Relaxed structures: AlOCl on BiClTe

In the stack, the two sheets are strained by up to about 3% to share a cell.

The stack (Al34Bi12Cl46O34Te12), relaxed in r2SCAN+rVV10:
138
Lattice="11.2555 0 0 2.8913 16.8802 0 0 0 25.9934" pbc="T T F"
Cl 8.834 0.477 7.01
Cl 1.574 1.883 7.008
Cl 5.566 3.291 7.01
Cl 9.56 4.697 7.008
Cl 2.295 6.105 7.01
Cl 6.289 7.511 7.008
Cl 10.281 8.918 7.01
Cl 3.02 10.323 7.009
Cl 7.011 11.731 7.01
Cl 11.004 13.137 7.008
Cl 3.74 14.545 7.01
Cl 7.734 15.951 7.008
Bi 0.001 0.005 8.622
Bi 3.993 1.412 8.622
Bi 7.986 2.819 8.624
Bi 0.723 4.225 8.625
Bi 4.716 5.631 8.625
Bi 8.709 7.037 8.624
Bi 1.446 8.444 8.624
Bi 5.439 9.851 8.624
Bi 9.432 11.257 8.624
Bi 2.169 12.663 8.623
Bi 6.163 14.07 8.623
Bi 10.155 15.478 8.622
Te 6.415 0.93 10.376
Te 10.407 2.336 10.384
Te 3.141 3.74 10.387
Te 7.132 5.146 10.385
Te 11.125 6.551 10.38
Te 3.867 7.956 10.377
Te 7.862 9.363 10.378
Te 11.854 10.771 10.382
Te 4.587 12.178 10.384
Te 8.577 13.584 10.379
Te 12.569 14.992 10.372
Te 5.311 16.402 10.37
Cl 5.935 0.165 14.001
Cl 9.416 1.159 13.994
Cl 1.642 2.154 13.99
Cl 5.126 3.147 13.99
Cl 8.607 4.141 13.992
Cl 12.084 5.134 13.993
Cl 4.311 6.125 13.992
Cl 7.791 7.122 13.99
Cl 11.271 8.118 13.994
Cl 3.495 9.111 13.998
Cl 6.972 10.102 13.998
Cl 10.452 11.094 13.996
Cl 2.68 12.087 13.992
Cl 6.164 13.08 13.993
Cl 9.648 14.073 13.998
Cl 13.128 15.065 14.006
Cl 5.35 16.054 14.007
Al 2.05 0.666 15.678
Al 5.531 1.66 15.677
Al 9.011 2.653 15.676
Al 1.237 3.645 15.676
Al 4.716 4.637 15.675
Al 8.197 5.631 15.675
Al 11.678 6.624 15.675
Al 3.903 7.617 15.676
Al 7.383 8.609 15.677
Al 10.864 9.604 15.677
Al 3.088 10.597 15.677
Al 6.57 11.589 15.677
Al 10.049 12.582 15.678
Al 13.53 13.574 15.678
Al 5.756 14.566 15.679
Al 9.236 15.56 15.68
Al 12.716 16.555 15.68
O 0.31 0.17 16.106
O 3.791 1.164 16.106
O 7.271 2.156 16.107
O 10.752 3.149 16.107
O 2.977 4.142 16.105
O 6.457 5.134 16.107
O 9.937 6.128 16.107
O 2.163 7.12 16.104
O 5.643 8.114 16.106
O 9.123 9.107 16.107
O 12.604 10.099 16.106
O 4.829 11.094 16.107
O 8.309 12.086 16.107
O 11.79 13.078 16.107
O 4.015 14.07 16.106
O 7.496 15.064 16.107
O 10.976 16.058 16.107
O 5.938 0.17 16.89
O 9.418 1.164 16.889
O 1.644 2.156 16.887
O 5.124 3.149 16.888
O 8.604 4.142 16.888
O 12.084 5.135 16.888
O 4.31 6.128 16.888
O 7.79 7.121 16.888
O 11.271 8.113 16.889
O 3.496 9.106 16.889
O 6.977 10.099 16.889
O 10.457 11.093 16.889
O 2.681 12.085 16.888
O 6.162 13.078 16.888
O 9.643 14.072 16.89
O 13.124 15.064 16.891
O 5.348 16.057 16.892
Al 7.678 0.667 17.323
Al 11.159 1.659 17.322
Al 3.384 2.653 17.322
Al 6.864 3.646 17.324
Al 10.344 4.638 17.322
Al 2.569 5.631 17.322
Al 6.05 6.624 17.323
Al 9.53 7.617 17.323
Al 1.756 8.61 17.322
Al 5.236 9.604 17.322
Al 8.716 10.596 17.323
Al 12.197 11.588 17.323
Al 4.422 12.582 17.322
Al 7.902 13.575 17.323
Al 11.383 14.568 17.323
Al 3.608 15.56 17.322
Al 7.088 16.554 17.323
Cl 0.31 0.17 19
Cl 3.79 1.163 19
Cl 7.271 2.156 19.001
Cl 10.752 3.148 19
Cl 2.978 4.143 19
Cl 6.456 5.135 19.002
Cl 9.938 6.128 19.001
Cl 2.163 7.12 18.999
Cl 5.643 8.114 19
Cl 9.123 9.106 19.001
Cl 12.605 10.099 19
Cl 4.83 11.092 19
Cl 8.31 12.086 19
Cl 11.791 13.078 19
Cl 4.015 14.07 19
Cl 7.496 15.064 19
Cl 10.976 16.058 19.001
